Relaxed point defects in KSbO2 (C2/c)

Each is one defect in a periodic cell, named by the atoms that it adds and removes. Nearby atoms may have rearranged, and its site needn't be the most stable one. Unless it was free, the lattice is the bulk crystal's, which may come from another functional.

One O vacancy (K12O23Sb12, charge +1, atomic moments summing to 0.5 μB), loosely relaxed in r2SCAN:
47
Lattice="-3.1994 8.3258 4.5934 -3.1994 -8.3258 4.5934 8.6188 4.1629 4.6034" pbc="T T T"
Sb -0.778 0.825 1.121
O -0.906 0.379 3.308
K 5.441 3.025 3.403
Sb 1.519 3.396 3.433
K 1.571 -1.134 3.459
O -0.009 -3.678 3.593
O 3.984 0.469 3.619
O 0 4.647 3.602
O 1.452 3.752 5.586
O -2.463 7.915 5.612
Sb -0.109 -3.304 5.734
K 0.045 1.227 5.729
K -3.954 5.226 5.694
K 3.838 5.315 5.747
Sb -3.912 0.746 5.814
Sb 3.912 0.827 5.759
Sb -0.076 4.995 5.76
O -1.633 -4.553 5.884
O 2.353 -0.379 5.888
O -1.598 3.739 5.9
O 6.319 3.653 5.864
O 2.338 7.91 5.9
Sb 6.206 3.3 7.842
O -0.158 -3.683 7.874
O -4.073 0.407 7.948
O 3.818 0.409 7.892
O -0.139 4.594 7.895
O 3.833 8.72 7.878
K 6.228 -1.131 8.034
Sb 2.273 -0.826 8.013
Sb 2.277 7.51 8.043
K -1.645 -1.123 8.093
Sb -5.599 -0.838 8.082
K 2.24 3.045 8.061
Sb -1.688 3.381 8.051
K 6.209 7.167 8.055
O 4.69 -3.746 8.225
O 0.749 0.423 8.186
O 4.737 4.534 8.225
O 2.188 -0.485 10.17
O -1.769 3.797 10.182
O 2.222 7.886 10.189
Sb 0.691 0.797 10.341
K 0.695 5.312 10.343
K 4.533 1.032 10.351
K -3.237 1.175 10.37
O 3.122 3.753 10.525
